Relaxed point defects in AlGa3N4 (Pmn21)

Each is one defect in a periodic cell, named by the atoms that it adds and removes. Nearby atoms may have rearranged, and its site needn't be the most stable one. Unless it was free, the lattice is the bulk crystal's, which may come from another functional.

One N vacancy (Al16Ga48N63, net moment 1 μB), relaxed in r2SCAN:
127
Lattice="-6.3246 0 10.2793 0 0 20.5586 12.6491 10.9536 -10.2793" pbc="T T T"
Ga 7.908 7.309 -5.143
Ga 9.499 10.067 -5.142
N 7.943 7.285 -3.188
N 9.491 10.094 -3.189
Ga 6.325 6.387 -2.57
Ga 7.913 9.131 -2.582
N 6.325 6.341 -0.615
N 7.884 9.135 -0.633
Ga 1.565 1.811 0.011
Ga 3.155 4.57 0.007
Ga 4.741 7.293 -0.005
Ga 7.908 7.293 -0.005
Al 6.325 10.016 -0.046
Ga 9.487 10.049 -0.003
N 6.325 9.95 1.819
N 1.587 1.79 1.968
N 3.152 4.598 1.961
N 4.703 7.262 1.951
N 7.946 7.262 1.951
N 9.484 10.085 1.955
Ga 4.741 9.111 2.545
Ga 7.908 9.111 2.545
Ga 0 0.791 2.622
Ga 1.569 3.639 2.573
Al 3.155 6.383 2.567
Ga 6.325 6.371 2.566
N 1.54 3.687 4.526
N 6.325 6.34 4.524
N 3.162 6.4 4.458
N 4.776 9.146 4.507
N 7.873 9.146 4.507
Al 0 4.579 5.143
Ga 3.161 4.573 5.143
Ga 4.746 7.295 5.137
Ga 7.903 7.295 5.137
Al 6.325 10.029 5.074
Ga 9.475 10.067 5.138
Ga -1.441 1.849 5.187
Ga 1.441 1.849 5.187
N 0 4.563 7.035
N 6.325 10.069 6.975
N -1.623 1.821 7.145
N 1.623 1.821 7.145
N 3.165 4.614 7.099
N 4.713 7.294 7.091
N 7.936 7.294 7.091
N 9.483 10.094 7.09
Al -3.167 0.921 7.718
Ga 0 0.922 7.729
Ga -1.584 3.67 7.729
Ga 1.584 3.67 7.729
Al 3.166 6.398 7.707
Ga 6.325 6.382 7.708
Ga 4.748 9.146 7.694
Ga 7.901 9.146 7.694
N -3.17 0.92 9.609
N 3.168 6.394 9.596
N 0 0.868 9.683
N -1.549 3.672 9.683
N 1.549 3.672 9.683
N 6.325 6.343 9.663
N 4.784 9.151 9.654
N 7.865 9.151 9.654
Ga -1.589 1.82 10.292
Ga 1.589 1.82 10.292
Al 0 4.559 10.288
Ga 3.169 4.57 10.286
Ga 4.746 7.302 10.275
Ga 7.903 7.302 10.275
Al 6.325 10.039 10.284
Ga 9.486 10.049 10.276
N 0 4.544 12.177
N 3.173 4.598 12.24
N 4.709 7.286 12.232
N 7.94 7.286 12.232
N 6.325 10.031 12.172
N 9.49 10.085 12.234
N -1.629 1.797 12.253
N 1.629 1.797 12.253
Al 3.169 6.383 12.846
Ga 6.325 6.381 12.846
Ga 4.74 9.133 12.849
Ga 7.909 9.133 12.849
Al -3.192 0.915 12.863
Ga 0 0.904 12.854
Ga -1.588 3.649 12.854
Ga 1.588 3.649 12.854
N 3.163 6.4 14.737
N -3.246 0.944 14.76
N 0 0.878 14.812
N -1.552 3.669 14.809
N 1.552 3.669 14.809
N 6.325 6.361 14.803
N 4.77 9.162 14.806
N 7.879 9.162 14.806
Ga -1.611 1.825 15.421
Ga 1.611 1.825 15.421
Al 0 4.554 15.419
Ga 3.164 4.573 15.423
Ga 4.741 7.309 15.416
Al 6.325 10.045 15.415
N 0 4.557 17.31
N 6.325 10.03 17.304
N -1.617 1.808 17.374
N 1.617 1.808 17.374
N 3.16 4.614 17.378
N 4.706 7.285 17.37
Al -3.157 0.921 17.997
Ga 0 0.905 17.977
Ga -1.582 3.653 17.993
Ga 1.582 3.653 17.993
Al 3.158 6.398 17.986
Ga 4.736 9.131 17.976
N -3.154 0.92 19.888
N 0 0.855 19.929
N -1.544 3.661 19.949
N 1.544 3.661 19.949
N 3.156 6.394 19.876
N 4.766 9.135 19.926
Ga -1.565 1.811 20.57
Al 0 4.559 20.559
N 0 4.558 22.447
N -1.587 1.79 22.527
Al -3.133 0.915 23.142
Ga -1.569 3.639 23.131
N -3.078 0.944 25.039
N -1.54 3.687 25.085
